Relaxed surfaces of Sc4InN3 (P63/mmc)

Miller indices refer to the conventional cell with roughly a = 3.2 Å, c = 25.2 Å. A slab's termination, or an adsorbate's site, needn't be the most stable one. Unless it was free, the lattice is the bulk crystal's, which may come from another functional.

A (10-18) slab (10 In, 30 N and 40 Sc atoms), relaxed in r2SCAN with the first 30 atoms held:
80
Lattice="3.2243 0 0 0 33.6825 0 0 0 25.3494" pbc="T T F"
N 0 21.825 10.977
N 1.612 28.872 11.003
In 0 16.619 11.338
Sc 1.612 26.594 11.472
Sc 0 2.914 11.63
Sc 0 19.755 11.63
N 1.612 4.367 11.673
Sc 0 6.027 11.901
N 1.612 7.582 12.035
N 1.612 24.423 12.035
Sc 0 9.136 12.168
N 1.612 10.796 12.396
Sc 0 12.249 12.44
Sc 0 29.09 12.44
Sc 1.612 22.251 12.598
In 0 32.226 12.731
N 1.612 19.973 13.067
N 0 27.02 13.093
In 1.612 14.767 13.428
Sc 0 24.742 13.562
Sc 1.612 1.062 13.72
Sc 1.612 17.903 13.72
N 0 2.515 13.763
Sc 1.612 4.175 13.991
N 0 5.73 14.125
N 0 22.571 14.125
Sc 1.612 7.284 14.258
N 0 8.944 14.486
Sc 1.612 10.397 14.53
Sc 1.612 27.238 14.53
Sc 0 6.739 7.471
N 1.612 8.084 7.566
Sc 0 9.735 7.831
N 1.612 11.273 7.931
Sc 0 12.764 8.129
N 1.612 27.734 8.068
N 1.612 14.476 8.255
Sc 0 15.873 8.283
Sc 0 32.656 8.284
In 0 2.254 8.415
Sc 1.612 25.854 8.567
Sc 0 28.453 9.049
In 1.612 18.443 9.114
N 1.612 23.628 9.115
N 0 30.874 9.064
Sc 1.612 4.757 9.521
N 0 6.228 9.549
Sc 1.612 21.705 9.531
Sc 1.612 7.872 9.837
N 0 9.428 9.953
N 0 26.186 9.971
Sc 1.612 10.978 10.139
N 0 12.633 10.296
Sc 1.612 30.894 10.322
Sc 1.612 14.117 10.392
Sc 0 24.058 10.465
In 1.612 0.435 10.576
Sc 0 20.376 14.682
In 1.612 30.369 15.044
N 0 18.161 15.228
N 1.612 25.167 15.232
In 0 12.894 15.618
Sc 1.612 22.917 15.631
Sc 0 16.024 15.788
Sc 0 32.981 15.81
N 1.612 0.696 15.851
Sc 0 2.407 15.978
N 1.612 3.891 16.164
Sc 0 5.463 16.266
N 1.612 20.753 16.294
N 1.612 7.079 16.502
Sc 0 8.472 16.635
Sc 0 25.254 16.656
Sc 1.612 18.445 16.752
In 0 28.332 16.999
N 1.612 16.272 17.061
N 0 23.257 17.059
Sc 0 21.304 17.591
In 1.612 11.13 17.688
Sc 1.612 14.449 17.912

A (10-17) slab (10 In, 30 N and 40 Sc atoms), relaxed in r2SCAN with the first 27 atoms held:
80
Lattice="3.2243 0 0 1.6122 31.8991 0 0 0 25.8481" pbc="T T F"
Sc 1.612 4.676 10.89
N 3.224 6.348 11.009
Sc 1.612 7.801 10.957
N 3.224 15.549 11.076
Sc 1.612 20.341 11.258
In 3.224 10.378 11.778
Sc 3.224 13.527 11.863
N 1.612 18.211 11.962
Sc 3.224 22.895 12.06
In 3.224 26.043 12.146
Sc 1.612 16.081 12.666
N 3.224 20.872 12.847
N 3.224 30.073 12.915
Sc 1.612 28.621 12.967
Sc 1.612 31.745 13.034
N 1.612 1.406 13.065
Sc 3.224 2.965 13.097
N 1.612 4.637 13.215
Sc 3.224 6.09 13.164
N 1.612 13.838 13.283
Sc 3.224 18.63 13.464
In 1.612 8.667 13.985
Sc 1.612 11.816 14.07
N 3.224 16.5 14.169
Sc 1.612 21.184 14.267
In 1.612 24.332 14.352
Sc 3.224 14.37 14.873
Sc 3.224 16.816 7.578
In 3.224 29.446 7.645
Sc 3.224 26.209 7.707
N 1.612 21.486 7.847
Sc 1.612 19.636 8.319
Sc 3.224 0.24 8.508
N 1.612 1.636 8.561
N 3.224 24.508 8.648
Sc 3.224 3.253 8.699
N 1.612 4.832 8.703
Sc 3.224 6.321 8.792
N 1.612 8.034 8.809
Sc 3.224 9.432 8.77
N 1.612 17.186 8.799
Sc 3.224 22.212 8.791
In 1.612 12.032 9.458
Sc 1.612 15.146 9.693
N 3.224 19.845 9.779
Sc 1.612 24.632 9.902
In 1.612 27.819 9.866
Sc 3.224 17.767 10.486
N 1.612 22.636 10.742
Sc 3.224 30.35 10.731
N 1.612 31.801 10.671
Sc 1.612 1.548 10.829
N 3.224 3.118 10.842
N 1.612 19.182 15.087
Sc 3.224 26.893 15.134
N 1.612 28.377 15.136
Sc 3.224 30.042 15.181
Sc 1.612 1.257 15.291
N 1.612 31.591 15.262
N 3.224 2.889 15.431
Sc 1.612 4.334 15.376
N 3.224 12.244 15.508
Sc 1.612 17.005 15.628
In 3.224 6.823 16.222
N 1.612 14.912 16.499
Sc 3.224 19.423 16.487
Sc 3.224 10.04 16.566
In 3.224 22.645 16.71
Sc 1.612 12.611 16.981
N 3.224 17.471 17.043
N 3.224 26.668 17.291
Sc 1.612 28.397 17.31
Sc 1.612 25.276 17.356
N 3.224 29.88 17.4
Sc 1.612 31.453 17.408
N 1.612 10.731 17.473
N 1.612 1.171 17.552
Sc 3.224 2.571 17.607
Sc 3.224 15.595 17.717
In 1.612 5.222 18.395
